Relaxed surfaces of Ca3Zr2O7 (Cmcm)

Miller indices refer to the conventional cell with roughly a = 20.1 Å, b = 5.8 Å, c = 5.8 Å. A slab's termination, or an adsorbate's site, needn't be the most stable one. Unless it was free, the lattice is the bulk crystal's, which may come from another functional.

A (001) slab with F added as an adsorbate (12 Ca, 1 F, 28 O and 8 Zr atoms, net moment 1 μB), relaxed in r2SCAN with the first 34 atoms held:
49
Lattice="5.7528 0 0 -2.8764 9.9236 0 0 0 26.4962" pbc="T T F"
O 0.44 1.911 6.75
O -0.632 7.871 6.747
O 1.892 6.023 7.446
O 3.842 0.055 7.586
Zr 1.099 7.886 7.601
Ca 1.494 0.082 7.749
Zr 4.512 2.004 7.733
Ca 1.227 3.876 7.76
Ca -1.686 6.223 7.899
O -1.061 4.041 8.041
O 2.582 2.315 8.85
O 2.999 8.32 8.976
O 0.148 7.414 9.278
O -0.252 1.592 9.388
O 2.131 0 10.564
Ca 4.478 0 10.564
Zr 1.467 2.013 10.564
Ca 4.352 3.816 10.564
O 0.846 3.986 10.564
O 3.723 5.938 10.564
Ca 1.476 6.108 10.564
Zr -1.409 7.91 10.564
O 0 1.515 11.998
O 2.876 2.528 11.998
O 0 7.395 11.998
O 2.876 8.409 11.998
Ca 1.275 0 13.433
O 3.622 0 13.433
Zr 4.286 2.013 13.433
Ca 1.401 3.816 13.433
O -0.846 3.986 13.433
O 2.03 5.938 13.433
Ca -1.476 6.108 13.433
Zr 1.409 7.91 13.433
O 2.723 2.485 14.708
O 2.938 8.388 14.807
O 0.056 7.468 14.92
O -0.129 1.629 15.013
O 3.76 5.887 15.928
Ca 4.499 3.762 16.097
Ca 4.267 0.105 16.183
Ca 1.517 6.097 16.312
Zr -1.416 7.81 16.329
O -0.932 9.86 16.264
Zr 1.738 2.04 16.369
O 0.945 3.903 16.472
O 2.399 8.183 17.069
O 3.467 2.088 17.243
F -0.112 7.101 17.734

A (100) slab (18 Ca, 42 O and 12 Zr atoms), relaxed in r2SCAN with the first 28 atoms held:
72
Lattice="5.7528 0 0 0 5.7381 0 0 0 42.8388" pbc="T T F"
O 4.906 1.435 15.482
O 0.846 4.304 15.482
O 2.03 1.435 17.434
O 3.723 4.304 17.434
Ca 4.277 1.435 17.603
Ca 1.476 4.304 17.603
O 0 0 18.891
O 0 2.869 18.891
Zr 1.409 1.435 19.406
Zr 4.343 4.304 19.406
O 2.876 0 19.905
O 2.876 2.869 19.905
O 0.746 1.435 21.419
Ca 4.152 1.435 21.419
Ca 1.601 4.304 21.419
O 5.007 4.304 21.419
O 2.876 0 22.934
O 2.876 2.869 22.934
Zr 1.409 1.435 23.433
Zr 4.343 4.304 23.433
O 0 0 23.948
O 0 2.869 23.948
Ca 4.277 1.435 25.235
Ca 1.476 4.304 25.235
O 2.03 1.435 25.405
O 3.723 4.304 25.405
O 4.906 1.435 27.357
O 0.846 4.304 27.357
O 4.924 1.435 7.548
O 0.829 4.304 7.548
Ca 1.318 1.435 7.751
Ca 4.435 4.304 7.751
O 2.876 0 8.921
O 2.876 2.869 8.921
Zr 4.28 1.435 9.462
Zr 1.473 4.304 9.462
O 0 0 9.973
O 0 2.869 9.973
Ca 1.268 1.435 11.513
O 3.61 1.435 11.499
O 2.143 4.304 11.499
Ca 4.485 4.304 11.513
O 0 0 13.01
O 0 2.869 13.01
Zr 4.281 1.435 13.507
Zr 1.472 4.304 13.507
O 2.876 0 14.028
O 2.876 2.869 14.028
Ca 1.398 1.435 15.314
Ca 4.354 4.304 15.314
Ca 1.398 1.435 27.525
Ca 4.354 4.304 27.525
O 2.876 0 28.81
O 2.876 2.869 28.81
Zr 4.281 1.435 29.331
Zr 1.472 4.304 29.331
O 0 0 29.828
O 0 2.869 29.828
Ca 1.268 1.435 31.326
O 3.61 1.435 31.339
O 2.143 4.304 31.339
Ca 4.485 4.304 31.326
O 0 0 32.866
O 0 2.869 32.866
Zr 4.28 1.435 33.377
Zr 1.473 4.304 33.377
O 2.876 0 33.918
O 2.876 2.869 33.918
Ca 1.318 1.435 35.088
Ca 4.435 4.304 35.088
O 4.924 1.435 35.291
O 0.829 4.304 35.291

A (011) slab (54 Ca, 126 O and 36 Zr atoms), relaxed in r2SCAN with the first 72 atoms held:
216
Lattice="8.1253 0 0 0 19.8472 0 0 0 32.2485" pbc="T T F"
O 0.464 9.924 13.604
O 4.456 5.938 13.675
O 4.456 13.909 13.675
Ca 0.089 0 13.978
O 2.005 1.515 14.093
O 6.068 2.528 14.093
Ca 0 3.816 14.067
Ca 4.01 3.816 14.119
O 2.005 7.395 14.093
Zr 4.016 7.91 14.113
Zr 8.12 7.91 14.073
O 6.068 8.409 14.093
O 6.068 11.438 14.093
Zr 4.016 11.937 14.113
Zr 8.12 11.937 14.073
O 2.005 12.452 14.093
Ca 0 16.031 14.067
Ca 4.01 16.031 14.119
O 6.068 17.319 14.093
O 2.005 18.332 14.093
Ca 3.921 0 14.208
O 7.68 5.938 14.511
O 7.68 13.909 14.511
O 3.546 9.924 14.582
O 6.553 0 15.635
O 2.419 3.986 15.706
O 2.419 15.861 15.706
Ca 6.178 9.924 16.009
O 4.031 1.515 16.124
Zr 1.98 2.013 16.145
Zr 6.083 2.013 16.104
O 8.094 2.528 16.124
Ca 6.089 6.108 16.098
O 4.031 7.395 16.124
O 8.094 8.409 16.124
O 8.094 11.438 16.124
O 4.031 12.452 16.124
Ca 6.089 13.74 16.098
O 8.094 17.319 16.124
Zr 1.98 17.834 16.145
Zr 6.083 17.834 16.104
O 4.031 18.332 16.124
Ca 1.974 6.108 16.151
Ca 1.885 9.924 16.239
Ca 1.974 13.74 16.151
O 5.644 3.986 16.542
O 5.644 15.861 16.542
O 1.51 0 16.613
O 0.383 5.938 17.738
O 4.517 9.924 17.667
O 0.383 13.909 17.738
Ca 4.142 0 18.041
Ca 4.053 3.816 18.129
Zr 4.047 7.91 18.135
Zr 4.047 11.937 18.135
Ca 4.053 16.031 18.129
O 6.058 1.515 18.156
O 1.995 2.528 18.156
Ca 8.062 3.816 18.182
O 6.058 7.395 18.156
Zr 8.069 7.91 18.176
O 1.995 8.409 18.156
O 1.995 11.438 18.156
Zr 8.069 11.937 18.176
O 6.058 12.452 18.156
Ca 8.062 16.031 18.182
O 1.995 17.319 18.156
O 6.058 18.332 18.156
Ca 7.974 0 18.271
O 3.607 5.938 18.574
O 7.599 9.924 18.645
O 3.607 13.909 18.574
O 6.116 0 7.361
O 8.097 2.32 7.761
O 8.097 17.528 7.761
O 2.492 3.99 7.948
O 2.492 15.857 7.948
O 4.283 7.594 7.979
O 7.573 8.412 8.048
Ca 5.892 9.924 7.999
O 7.573 11.435 8.048
O 4.283 12.253 7.979
Zr 6.102 1.886 8.082
Ca 6.188 6.248 8.137
Ca 6.188 13.599 8.137
Zr 6.102 17.961 8.082
Zr 1.943 2.073 8.152
Ca 1.165 9.924 8.166
Zr 1.943 17.774 8.152
Ca 2.201 6.093 8.262
Ca 2.201 13.754 8.262
O 1.826 0 8.501
O 4.054 1.778 8.502
O 5.917 4.005 8.458
O 5.917 15.842 8.458
O 4.054 18.069 8.502
O 0.166 5.983 9.248
O 0.166 13.864 9.248
O 1.912 8.378 9.736
O 1.912 11.469 9.736
Ca 4.044 3.79 9.759
Ca 7.866 3.834 9.774
Ca 7.866 16.013 9.774
Ca 4.044 16.058 9.759
O 4.65 9.924 9.863
Ca 4.049 0 9.989
O 6.439 1.517 10.007
Zr 4.012 7.908 9.959
Zr 7.996 7.86 10.04
Zr 4.012 11.939 9.959
Zr 7.996 11.987 10.04
O 6.439 18.33 10.007
O 1.598 2.409 10.083
O 1.598 17.438 10.083
O 3.395 5.941 10.226
O 3.395 13.906 10.226
Ca 0.217 0 10.307
O 5.99 7.32 10.312
O 5.99 12.527 10.312
O 7.73 9.924 10.568
O 2.403 0 11.602
O 6.673 3.977 11.724
O 6.673 15.87 11.724
O 4.081 2.467 11.83
O 4.081 17.38 11.83
Ca 1.974 9.924 11.853
O 0.115 7.325 12.043
Ca 5.789 9.924 12.026
O 0.115 12.522 12.043
Zr 6.112 2.014 12.07
Zr 2.03 2.064 12.088
O 3.798 8.347 12.061
O 3.798 11.5 12.061
Zr 2.03 17.783 12.088
Zr 6.112 17.833 12.07
Ca 2.206 6.107 12.158
Ca 2.206 13.74 12.158
O 0 1.519 12.257
Ca 6.205 6.048 12.254
Ca 6.205 13.799 12.254
O 0 18.328 12.257
O 5.571 0 12.494
O 1.832 4 12.69
O 1.832 15.847 12.69
O 6.231 4 19.559
O 6.231 15.847 19.559
O 2.492 0 19.755
O 8.062 1.519 19.991
Ca 1.858 6.048 19.995
Ca 1.858 13.799 19.995
O 8.062 18.328 19.991
Ca 5.857 6.107 20.091
Ca 5.857 13.74 20.091
Zr 1.951 2.014 20.178
Zr 6.033 2.064 20.16
O 7.948 7.325 20.206
O 4.265 8.347 20.187
Ca 2.274 9.924 20.223
O 4.265 11.5 20.187
O 7.948 12.522 20.206
Zr 1.951 17.833 20.178
Zr 6.033 17.783 20.16
O 3.982 2.467 20.419
Ca 6.089 9.924 20.396
O 3.982 17.38 20.419
O 1.39 3.977 20.525
O 1.39 15.87 20.525
O 5.66 0 20.647
O 0.333 9.924 21.681
Ca 7.846 0 21.941
O 2.073 7.32 21.936
O 2.073 12.527 21.936
O 4.668 5.941 22.023
O 4.668 13.906 22.023
O 1.624 1.517 22.241
O 6.465 2.409 22.166
Zr 0.067 7.86 22.209
Zr 0.067 11.987 22.209
O 6.465 17.438 22.166
O 1.624 18.33 22.241
Ca 4.014 0 22.26
Zr 4.051 7.908 22.29
Zr 4.051 11.939 22.29
O 3.413 9.924 22.386
Ca 0.197 3.834 22.475
Ca 4.019 3.79 22.49
O 6.151 8.378 22.512
O 6.151 11.469 22.512
Ca 0.197 16.013 22.475
Ca 4.019 16.058 22.49
O 7.897 5.983 23
O 7.897 13.864 23
O 6.237 0 23.748
O 4.009 1.778 23.747
O 4.009 18.069 23.747
O 2.146 4.005 23.79
O 2.146 15.842 23.79
Ca 5.862 6.093 23.987
Ca 5.862 13.754 23.987
Zr 6.12 2.073 24.097
Ca 1.875 6.248 24.112
Ca 6.898 9.924 24.083
Ca 1.875 13.599 24.112
Zr 6.12 17.774 24.097
Zr 1.961 1.886 24.167
O 0.49 8.412 24.201
Ca 2.171 9.924 24.25
O 0.49 11.435 24.201
Zr 1.961 17.961 24.167
O 5.571 3.99 24.301
O 3.78 7.594 24.27
O 3.78 12.253 24.27
O 5.571 15.857 24.301
O 8.092 2.32 24.487
O 8.092 17.528 24.487
O 1.947 0 24.887

A (111) slab (30 Ca, 70 O and 20 Zr atoms), relaxed in r2SCAN with the first 45 atoms held:
120
Lattice="8.1253 0 0 2.0365 10.1293 0 0 0 34.7173" pbc="T T F"
O 6.068 6.201 13.48
O 6.068 9.169 14.088
O 2.419 1.545 14.174
Zr 4.016 9.654 14.208
Zr 8.12 9.662 14.168
O 8.094 0.033 14.291
O 3.546 7.587 14.263
O 5.644 1.377 14.993
Ca 1.974 3.534 15.035
Ca 6.089 3.545 14.983
O 4.031 4.801 15.267
O 8.094 5.794 15.47
Ca 6.178 7.301 15.661
Ca 1.885 7.255 15.887
O 8.094 8.762 16.078
O 4.031 9.755 16.281
Ca 4.053 0.892 16.513
Ca 8.062 0.882 16.565
O 8.508 3.049 16.555
O 6.058 4.394 17.257
Zr 4.047 4.902 17.34
O 4.517 6.969 17.285
O 3.607 2.882 17.374
Zr 8.069 4.894 17.38
O 1.995 5.386 17.46
O 1.995 8.355 18.068
Zr 4.047 8.847 18.148
O 6.471 0.73 18.154
O 7.599 6.772 18.243
Zr 8.069 8.839 18.188
O 6.058 9.347 18.271
O 1.571 0.562 18.973
Ca 2.016 2.73 18.963
Ca 6.026 2.719 19.015
O 8.084 3.986 19.247
O 4.021 4.979 19.45
Ca 2.105 6.486 19.641
Ca 5.937 6.44 19.867
O 4.021 7.947 20.058
O 8.084 8.94 20.261
Ca 3.989 0.067 20.545
Ca 8.105 0.078 20.494
O 4.435 2.235 20.535
O 1.985 3.579 21.237
O 8.569 6.154 21.265
O 8.255 7.498 7.57
Ca 6.391 8.679 8.081
O 5.596 0.414 8.176
Ca 1.811 8.76 8.201
O 2.097 1.319 8.339
Ca 4.138 2.329 8.682
Ca 8.236 2.415 8.823
O 8.616 4.516 8.928
O 4.143 8.559 8.91
O 5.995 6.347 9.06
Zr 8.077 6.381 9.208
O 3.831 4.495 9.533
Zr 4.032 6.515 9.528
O 1.981 6.917 9.725
O 6.255 2.423 9.967
O 10.045 10.09 10.006
Zr 1.988 0.353 10.098
Zr 5.979 0.365 10.185
O 7.58 8.452 10.154
O 3.931 0.808 10.518
Ca 1.864 4.382 10.803
O 1.375 2.2 10.855
Ca 5.916 4.382 10.876
O 7.812 5.73 11.301
O 4.256 6.688 11.471
Ca 2.089 8.097 11.782
Ca 6.251 7.968 11.97
O 3.855 9.625 12.091
O 6.112 0.465 12.306
Ca 8.218 1.646 12.599
Ca 4.107 1.694 12.68
O 4.615 3.857 12.678
O 2.039 5.326 13.052
Zr 8.109 5.658 13.319
O 8.502 7.794 13.281
Zr 4.052 5.694 13.398
O 7.876 3.652 13.532
Zr 8.074 4.108 21.344
O 7.74 2.048 21.394
Zr 4.019 4.033 21.362
O 6.045 4.581 21.368
O 6.046 7.581 22.011
O 4.31 10.101 21.982
Zr 8.081 7.996 22.094
Zr 4.014 8.095 22.178
O 1.989 8.441 22.179
O 3.689 5.918 22.404
Ca 1.667 1.92 22.948
Ca 6.333 1.889 23.126
O 7.78 9.803 23.123
O 4.154 2.978 23.231
O 7.961 4.04 23.438
Ca 6.062 5.673 23.647
Ca 1.89 5.472 23.862
O 8.144 6.968 23.927
O 4.054 8.478 24.259
Ca 9.845 9.222 24.402
O 8.309 1.234 24.54
Ca 6.235 9.44 24.747
O 1.988 3.289 25.038
Zr 4.022 3.215 25.194
O 6.066 2.829 25.323
O 4.185 5.2 25.383
Zr 8.093 3.24 25.598
O 2.019 7.078 25.586
O 6.086 7.243 25.57
Zr 8.091 7.071 25.933
Zr 4.031 7.313 25.919
O 3.877 1.307 26.072
O 8.167 9.136 26.102
O 8.041 5.115 26.325
Ca 1.719 0.782 26.64
Ca 6.095 1.079 26.854
O 3.972 8.788 27.139
O 8.099 2.055 27.193

A (001) slab (18 Ca, 42 O and 12 Zr atoms), relaxed in r2SCAN with the first 28 atoms held:
72
Lattice="5.7528 0 0 -2.8764 9.9236 0 0 0 32.2343" pbc="T T F"
O 0 1.515 13.248
O 2.876 2.528 13.248
O 0 7.395 13.248
O 2.876 8.409 13.248
Ca 1.275 0 14.683
O 3.622 0 14.683
Zr 4.286 2.013 14.683
Ca 1.401 3.816 14.683
O -0.846 3.986 14.683
O 2.03 5.938 14.683
Ca -1.476 6.108 14.683
Zr 1.409 7.91 14.683
O 0 1.515 16.117
O 2.876 2.528 16.117
O 0 7.395 16.117
O 2.876 8.409 16.117
O 2.131 0 17.552
Ca 4.478 0 17.552
Zr 1.467 2.013 17.552
Ca 4.352 3.816 17.552
O 0.846 3.986 17.552
O 3.723 5.938 17.552
Ca 1.476 6.108 17.552
Zr -1.409 7.91 17.552
O 0 1.515 18.986
O 2.876 2.528 18.986
O 0 7.395 18.986
O 2.876 8.409 18.986
O 0.492 1.911 8.007
O -0.635 7.869 8.044
O 1.91 6.037 8.619
O 3.874 0.048 8.767
Zr 4.547 1.978 8.949
Zr 1.117 7.875 8.861
Ca 1.531 0.073 8.971
Ca 1.255 3.899 9.032
Ca -1.689 6.206 9.15
O -1.052 4.025 9.256
O 2.617 2.304 10.097
O 3.01 8.355 10.216
O -0.275 1.59 10.649
O 0.227 7.459 10.586
Ca 4.389 3.776 11.648
O 0.908 4.011 11.709
O 3.739 5.947 11.688
O 2.114 0.007 11.766
Zr 1.479 2.022 11.79
Zr -1.428 7.942 11.779
Ca 1.571 9.845 11.812
Ca 1.5 6.12 11.973
Ca 1.376 3.803 20.262
Ca 1.305 0.079 20.422
Zr 1.398 7.902 20.444
Zr 4.304 1.982 20.455
O -0.863 3.977 20.547
O 1.968 5.913 20.526
O 0.763 9.916 20.468
Ca -1.513 6.148 20.587
O 2.65 2.465 21.648
O 3.152 8.334 21.585
O -0.134 1.568 22.018
O 0.259 7.62 22.138
O 3.928 5.899 22.978
Ca 4.565 3.717 23.085
Ca 1.621 6.024 23.202
Zr -1.67 7.945 23.286
Ca 1.345 9.85 23.264
Zr 1.759 2.049 23.374
O -0.997 9.875 23.468
O 0.967 3.887 23.615
O 3.511 2.055 24.191
O 2.384 8.013 24.227

A (001) slab (12 Ca, 28 O and 8 Zr atoms), relaxed in r2SCAN+rVV10 with the first 20 atoms held:
48
Lattice="5.7458 0 0 -2.8729 9.8942 0 0 0 26.454" pbc="T T F"
Ca 1.277 0 11.798
O 3.614 0 11.798
Zr 4.281 2.008 11.798
Ca 1.397 3.802 11.798
O -0.845 3.978 11.798
O 2.028 5.916 11.798
Ca -1.475 6.092 11.798
Zr 1.408 7.886 11.798
O 0 1.508 13.227
O 2.873 2.523 13.227
O 0 7.372 13.227
O 2.873 8.386 13.227
O 2.132 0 14.656
Ca 4.469 0 14.656
Zr 1.465 2.008 14.656
Ca 4.348 3.802 14.656
O 0.845 3.978 14.656
O 3.718 5.916 14.656
Ca 1.475 6.092 14.656
Zr -1.408 7.886 14.656
O 3.508 2.041 7.991
O 2.428 7.984 7.991
O 0.981 3.892 8.697
Zr 1.774 2.029 8.841
O -0.964 9.837 8.837
Ca 1.646 6.027 9.017
Zr -1.634 7.891 8.969
Ca 1.382 9.808 9.001
Ca 4.555 3.686 9.147
O 3.931 5.86 9.295
O 0.288 7.586 10.091
O -0.117 1.596 10.215
O 2.727 2.502 10.514
O 3.119 8.31 10.62
O -0.246 1.584 15.834
O 0.146 7.392 15.94
O 2.99 8.298 16.239
O 2.585 2.308 16.363
O -1.058 4.034 17.159
Ca -1.682 6.208 17.307
Ca 1.227 3.867 17.437
Ca 1.491 0.086 17.453
Zr 4.507 2.003 17.485
O 3.837 0.058 17.617
Zr 1.099 7.865 17.613
O 1.892 6.002 17.757
O 0.445 1.91 18.463
O -0.635 7.854 18.463

A (111) slab (18 Ca, 42 O and 12 Zr atoms), relaxed in r2SCAN+rVV10 with the first 26 atoms held:
72
Lattice="8.1054 0 0 2.0365 10.0995 0 0 0 26.7272" pbc="T T F"
O 8.065 5.595 11.277
O 4.012 6.589 11.48
Ca 2.099 8.089 11.673
Ca 5.925 8.044 11.893
O 4.012 9.544 12.085
O 6.028 0.439 12.289
Ca 8.082 1.698 12.519
Ca 3.974 1.687 12.573
O 4.421 3.847 12.561
O 1.975 5.189 13.262
Zr 8.075 5.697 13.345
O 8.547 7.759 13.288
O 7.635 3.68 13.379
Zr 3.982 5.689 13.385
O 6.028 6.183 13.465
O 6.028 9.138 14.07
O 2.385 1.541 14.157
O 3.509 7.562 14.248
Zr 3.982 9.623 14.19
Zr 8.075 9.631 14.151
O 8.044 0.032 14.274
O 5.599 1.374 14.975
Ca 1.938 3.523 15.017
Ca 6.046 3.534 14.963
O 3.992 4.782 15.247
O 8.044 5.776 15.45
O 8.153 7.44 7.582
Ca 6.406 8.676 8.146
O 5.813 0.347 8.165
Ca 9.803 8.771 8.158
O 2.087 1.288 8.309
Ca 4.146 2.331 8.696
Ca 8.217 2.411 8.813
O 8.671 4.474 8.866
O 4.2 8.505 8.959
Zr 8.094 6.302 9.236
O 6 6.26 9.317
O 3.798 4.438 9.469
Zr 3.995 6.426 9.498
O 1.985 6.945 9.613
Zr 1.982 0.32 10.054
O 6.29 2.402 10.05
O 10.056 9.98 10.105
Zr 5.989 0.327 10.217
O 7.55 8.41 10.2
O 3.942 0.761 10.401
O 1.42 2.156 10.872
Ca 1.916 4.329 10.901
Ca 6.011 4.361 11.021
Ca 6.214 7.289 15.795
Ca 1.838 7.135 15.851
O 8.154 8.695 16.001
O 4.029 9.92 16.27
Ca 7.901 0.792 16.464
O 8.585 2.877 16.639
Ca 4.137 0.959 16.694
O 6.06 4.378 17.135
Zr 4.032 4.929 17.247
O 2.026 5.095 17.185
Zr 8.072 4.874 17.513
O 4.367 6.867 17.462
O 2.031 8.617 17.719
O 6.101 9.009 17.713
O 6.168 0.737 18.034
Zr 8.106 8.757 18.009
Zr 4.049 8.945 18.011
O 3.863 3.012 18.076
O 7.805 6.779 18.146
Ca 1.705 2.554 18.71
Ca 6.056 2.759 18.832
O 1.845 0.414 19.114
O 8.001 3.796 19.191

A (011) slab (36 Ca, 84 O and 24 Zr atoms), relaxed in r2SCAN+rVV10 with the first 48 atoms held:
144
Lattice="8.1054 0 0 0 19.7883 0 0 0 26.1322" pbc="T T F"
O 2.478 0 11.563
O 6.458 3.978 11.636
O 6.458 15.811 11.636
Ca 2.099 9.894 11.94
Zr 2.006 2.008 12.033
Ca 2.013 6.092 12.025
Ca 2.013 13.696 12.025
Zr 2.006 17.781 12.033
O 8.065 1.508 12.053
Zr 6.018 2.008 12.073
O 4.012 2.523 12.053
Ca 6.011 6.092 12.08
O 8.065 7.372 12.053
O 4.012 8.386 12.053
O 4.012 11.402 12.053
O 8.065 12.417 12.053
Ca 6.011 13.696 12.08
O 4.012 17.266 12.053
Zr 6.018 17.781 12.073
O 8.065 18.28 12.053
Ca 5.925 9.894 12.165
O 5.546 0 12.543
O 1.566 3.978 12.47
O 1.566 15.811 12.47
O 0.442 9.894 13.589
O 4.421 5.916 13.662
O 4.421 13.872 13.662
Ca 0.062 0 13.967
O 1.975 1.508 14.079
O 6.028 2.523 14.079
Ca 3.974 3.802 14.107
Ca 8.082 3.802 14.052
O 1.975 7.372 14.079
Zr 3.982 7.886 14.099
Zr 8.075 7.886 14.059
O 6.028 8.386 14.079
O 6.028 11.402 14.079
Zr 3.982 11.902 14.099
Zr 8.075 11.902 14.059
O 1.975 12.417 14.079
Ca 3.974 15.986 14.107
Ca 8.082 15.986 14.052
O 6.028 17.266 14.079
O 1.975 18.28 14.079
Ca 3.889 0 14.192
O 7.635 5.916 14.497
O 7.635 13.872 14.497
O 3.509 9.894 14.57
O 6.152 0 7.36
O 2.526 3.968 7.802
O 2.526 15.82 7.802
O 8.076 2.271 7.953
O 4.135 7.375 7.973
O 7.857 8.343 7.998
O 7.857 11.445 7.998
O 4.135 12.414 7.973
O 8.076 17.518 7.953
Zr 6.064 1.899 8.068
Zr 1.981 2.081 8.097
Ca 6.147 6.158 8.12
Ca 6.147 13.631 8.12
Zr 1.981 17.708 8.097
Zr 6.064 17.889 8.068
Ca 2.207 6.024 8.232
Ca 1.482 9.894 8.249
Ca 6.247 9.894 8.213
Ca 2.207 13.764 8.232
O 4.042 1.77 8.409
O 4.042 18.018 8.409
O 1.844 0 8.471
O 5.91 3.983 8.471
O 5.91 15.806 8.471
O 0.233 5.911 9.392
O 0.233 13.878 9.392
O 4.445 9.894 9.563
Ca 4.044 3.756 9.818
Ca 4.044 16.032 9.818
Ca 4.035 0 9.854
Ca 7.893 3.766 9.902
Zr 4.012 7.887 9.927
Zr 4.012 11.901 9.927
Ca 7.893 16.022 9.902
O 6.216 1.471 10.012
O 1.806 2.472 10.034
Zr 8.015 7.831 10.013
O 1.927 8.383 9.98
O 1.927 11.405 9.98
Zr 8.015 11.957 10.013
O 1.806 17.316 10.034
O 6.216 18.318 10.012
O 5.991 7.336 10.114
O 5.991 12.452 10.114
Ca 0.07 0 10.157
O 3.423 5.9 10.282
O 3.423 13.888 10.282
O 7.495 9.894 10.361
O 6.598 0 15.771
O 2.565 3.994 15.85
O 2.565 15.794 15.85
O 8.102 2.558 16.018
Ca 5.917 9.894 15.975
O 8.102 17.23 16.018
Zr 6.078 2.063 16.119
O 4.182 7.422 16.098
O 7.877 8.423 16.12
O 7.877 11.365 16.12
O 4.182 12.366 16.098
Zr 6.078 17.725 16.119
O 4.061 1.511 16.152
Zr 1.976 2.007 16.206
Ca 6.199 6.128 16.23
Ca 6.199 13.661 16.23
Zr 1.976 17.781 16.206
O 4.061 18.277 16.152
Ca 1.944 6.138 16.314
Ca 1.953 9.894 16.278
Ca 1.944 13.65 16.314
O 1.543 0 16.569
O 5.754 3.983 16.74
O 5.754 15.805 16.74
O 0.078 5.912 17.662
O 1.946 8.124 17.723
O 4.144 9.894 17.661
O 1.946 11.664 17.723
O 0.078 13.877 17.662
Ca 4.506 0 17.883
Ca 7.846 0 17.919
Ca 3.781 3.87 17.9
Ca 3.781 15.918 17.9
Ca 7.946 3.737 18.012
Zr 4.007 7.814 18.035
Zr 4.007 11.975 18.035
Ca 7.946 16.052 18.012
O 6.236 1.551 18.134
Zr 8.029 7.995 18.064
Zr 8.029 11.794 18.064
O 6.236 18.238 18.134
O 1.852 2.52 18.16
O 6.017 7.623 18.179
O 6.017 12.165 18.179
O 1.852 17.269 18.16
O 3.462 5.926 18.33
O 3.462 13.862 18.33
O 7.94 9.894 18.772

A (100) slab (12 Ca, 28 O and 8 Zr atoms), relaxed in r2SCAN+rVV10 with the first 20 atoms held:
48
Lattice="5.7458 0 0 0 5.717 0 0 0 32.8697" pbc="T T F"
O 0 0 12.996
O 0 2.858 12.996
Zr 4.281 1.429 13.495
Zr 1.465 4.288 13.495
O 2.873 0 14.01
O 2.873 2.858 14.01
Ca 1.397 1.429 15.29
Ca 4.348 4.288 15.29
O 4.901 1.429 15.466
O 0.845 4.288 15.466
O 2.028 1.429 17.404
O 3.718 4.288 17.404
Ca 4.27 1.429 17.58
Ca 1.475 4.288 17.58
O 0 0 18.859
O 0 2.858 18.859
Zr 1.408 1.429 19.374
Zr 4.338 4.288 19.374
O 2.873 0 19.874
O 2.873 2.858 19.874
O 4.917 1.429 7.545
O 0.828 4.288 7.545
Ca 1.319 1.429 7.746
Ca 4.426 4.288 7.746
O 2.873 0 8.92
O 2.873 2.858 8.92
Zr 4.276 1.429 9.46
Zr 1.47 4.288 9.46
O 0 0 9.973
O 0 2.858 9.973
Ca 1.273 1.429 11.504
O 3.606 1.429 11.491
O 2.14 4.288 11.491
Ca 4.473 4.288 11.504
O 0.733 1.429 21.379
Ca 4.146 1.429 21.366
Ca 1.6 4.288 21.366
O 5.013 4.288 21.379
O 2.873 0 22.896
O 2.873 2.858 22.896
Zr 1.403 1.429 23.409
Zr 4.343 4.288 23.409
O 0 0 23.95
O 0 2.858 23.95
Ca 4.192 1.429 25.124
Ca 1.554 4.288 25.124
O 2.044 1.429 25.325
O 3.701 4.288 25.325

A (511) slab (24 Ca, 56 O and 16 Zr atoms), relaxed in r2SCAN+rVV10 with the first 38 atoms held:
96
Lattice="8.1054 0 0 2.0772 14.1614 0 0 0 25.7914" pbc="T T F"
O 4.012 6.264 11.091
O 4.032 11.98 11.143
Ca 6.046 0.891 11.35
Ca 1.938 0.851 11.388
Zr 2.006 6.638 11.445
Ca 4.135 9.557 11.401
Zr 6.018 6.61 11.473
Zr 1.986 12.314 11.515
Zr 6.079 12.343 11.487
Ca 3.974 3.901 11.61
Ca 8.082 3.94 11.572
Ca 7.962 9.396 11.559
O 8.065 6.973 11.817
O 8.085 12.689 11.869
O 6.028 4.815 12.507
O 2.385 2.647 12.59
O 2.478 8.377 12.553
O 6.049 10.53 12.559
O 2.426 14.004 12.618
O 5.599 2.049 13.173
O 1.975 5.523 13.233
O 5.546 7.676 13.238
O 5.639 13.407 13.202
O 1.996 11.239 13.285
O 8.044 3.365 13.922
O 8.065 9.08 13.975
Ca 8.168 6.658 14.233
Ca 8.047 12.113 14.219
Ca 4.05 12.153 14.181
Zr 1.945 3.71 14.305
Zr 6.038 3.739 14.277
Zr 2.006 9.444 14.318
Zr 6.018 9.415 14.346
Ca 4.009 1.041 14.403
Ca 8.007 1.001 14.442
Ca 3.889 6.496 14.39
O 3.992 4.074 14.648
O 4.012 9.789 14.7
O 3.868 4.787 7.787
O 5.936 7.716 7.796
O 1.914 11.352 7.768
O 5.885 13.156 7.879
O 7.996 3.164 8.031
O 6.047 0.793 8.374
Ca 5.744 3.849 8.422
O 8.114 9.164 8.404
Ca 8.168 12.487 8.497
Ca 2.23 3.675 8.636
Zr 3.985 0.766 8.695
O 1.954 1.181 8.675
Ca 4.134 6.678 8.709
Ca 7.927 6.851 8.671
Zr 6.08 9.42 8.721
Ca 3.843 12.296 8.667
Zr 7.998 1.368 8.783
Zr 1.929 9.674 8.776
O 4.056 9.856 8.906
O 2.026 7.609 9.478
O 4.273 2.651 9.719
O 1.976 13.434 9.718
O 6.465 5.553 9.768
O 6.685 11.186 9.814
O 1.664 4.874 10.448
O 3.981 0.022 10.526
O 6.034 8.473 10.482
O 7.894 1.971 10.634
O 1.652 10.439 10.564
O 6.372 5.615 15.227
O 8.235 14.083 15.158
O 1.965 1.87 15.266
O 1.99 7.58 15.309
O 6.36 11.18 15.344
O 1.339 4.868 15.977
O 1.559 10.5 16.023
O 6.048 2.62 16.074
O 3.752 13.403 16.073
O 5.998 8.445 16.313
O 3.968 6.197 16.885
Zr 6.054 0.524 17.009
Zr 6.095 6.38 17.016
O 3.992 0.711 17.116
Zr 1.962 1.126 17.096
Ca 4.181 3.757 17.125
Zr 1.944 6.633 17.07
Ca 8.202 9.203 17.12
Ca 3.89 9.376 17.082
Ca 5.794 12.379 17.156
Ca 7.962 3.566 17.294
O 8.005 1.099 17.417
O 8.015 6.889 17.388
Ca 2.28 12.204 17.369
O 8.133 12.89 17.761
O 2.139 2.898 17.913
O 6.11 4.702 18.023
O 2.088 8.338 17.995
O 4.156 11.266 18.004
